Relaxed structures: Ama2 Sr2SnS4(100) on R-3m Sb2Te3(0001)

4 cells of Sr2SnS4(100) on 10 of Sb2Te3(0001), with [001] along [10-10]; the film is strained by +3.7% and +1.9% in the plane and −2.4% along its normal. The learned potential PET-MAD placed the film on the substrate, for up to three pairs of terminations. DFT then relaxed up to 6 Å on each side of the interface, with the rest of the substrate held and the rest of the film rigid, and the same atoms of each slab alone.

The strained slab of Ama2 Sr2SnS4(100) alone (64 S, 16 Sn and 32 Sr atoms), relaxed in r2SCAN+rVV10:
112
Lattice="0 7.4168 0 -21.4103 0 0 0 0 32" pbc="T T F"
Sr -16.806 5.128 6.686
Sr -6.101 5.125 6.688
S -19.562 4.075 6.806
S -8.858 4.073 6.806
S -14.629 7.104 6.988
S -3.924 7.101 6.991
S -12.534 2.762 8.386
S -1.833 2.763 8.385
Sn -14.547 1.487 8.592
Sn -3.844 1.486 8.594
S -10.846 7.205 8.606
S -0.139 7.21 8.604
S -16.353 3.122 8.7
S -5.652 3.118 8.703
Sn -19.878 5.519 8.685
Sn -9.175 5.515 8.685
S -17.774 6.741 8.749
S -7.071 6.738 8.749
Sr -19.171 1.875 8.842
Sr -8.47 1.872 8.841
Sr -13.225 5.489 9.104
Sr -2.516 5.491 9.105
S -14.437 0.325 10.704
S -3.731 0.325 10.706
S -19.941 4.121 10.654
S -9.236 4.118 10.654
Sr -11.684 1.579 11.056
Sr -0.979 1.581 11.055
Sr -16.954 5.148 11.104
Sr -6.25 5.147 11.104
S -19.509 0.357 11.645
S -8.804 0.356 11.646
S -14.085 4.008 11.653
S -3.38 4.008 11.652
Sn -19.406 1.771 13.557
Sr -14.99 1.83 13.561
Sn -8.7 1.771 13.557
Sr -4.285 1.83 13.561
S -10.857 2.916 13.557
S -0.151 2.916 13.557
S -17.653 3.42 13.557
S -6.948 3.42 13.557
Sr -20.342 5.538 13.561
Sn -14.053 5.479 13.557
Sr -9.637 5.538 13.561
Sn -3.348 5.479 13.557
S -16.209 6.625 13.557
S -5.504 6.625 13.557
S -12.301 7.128 13.557
S -1.595 7.128 13.557
S -19.469 0.344 15.479
S -8.764 0.344 15.479
S -14.117 4.053 15.479
S -3.411 4.053 15.479
Sr -11.652 1.485 15.997
Sr -0.947 1.485 15.997
Sr -17.005 5.193 15.997
Sr -6.3 5.193 15.997
S -14.532 0.342 16.518
S -3.827 0.342 16.518
S -19.885 4.05 16.518
S -9.18 4.05 16.518
Sr -19.002 1.835 18.436
Sn -14.602 1.776 18.436
Sr -8.297 1.835 18.436
Sn -3.897 1.776 18.436
S -12.445 2.918 18.436
S -1.74 2.918 18.436
S -16.352 3.426 18.433
S -5.647 3.426 18.433
Sn -19.955 5.485 18.436
Sr -13.65 5.543 18.436
Sn -9.249 5.485 18.436
Sr -2.944 5.543 18.436
S -17.798 6.626 18.436
S -7.093 6.626 18.436
S -10.999 7.134 18.433
S -0.294 7.134 18.433
S -14.531 0.341 20.353
S -3.826 0.341 20.353
S -19.884 4.05 20.353
S -9.179 4.05 20.353
Sr -11.675 1.464 20.879
Sr -0.97 1.464 20.879
Sr -16.964 5.299 20.944
Sr -6.258 5.299 20.944
S -19.409 0.421 21.345
S -8.704 0.421 21.345
S -14.22 4.062 21.284
S -3.515 4.062 21.284
Sr -15.431 1.807 22.878
Sr -4.726 1.807 22.878
Sr -20.182 5.583 23.139
Sr -9.477 5.583 23.139
Sn -19.47 1.809 23.322
Sn -8.765 1.809 23.322
S -10.866 3.032 23.25
S -0.161 3.032 23.25
S -12.28 6.826 23.269
S -1.575 6.826 23.269
S -17.809 3.505 23.385
S -7.104 3.505 23.385
Sn -14.101 5.213 23.405
Sn -3.396 5.213 23.405
S -16.11 6.495 23.608
S -5.405 6.495 23.608
S -14.032 3.411 25.005
S -3.327 3.411 25.005
S -19.797 0.356 25.193
S -9.091 0.356 25.193
Sr -11.868 1.407 25.276
Sr -1.163 1.407 25.276
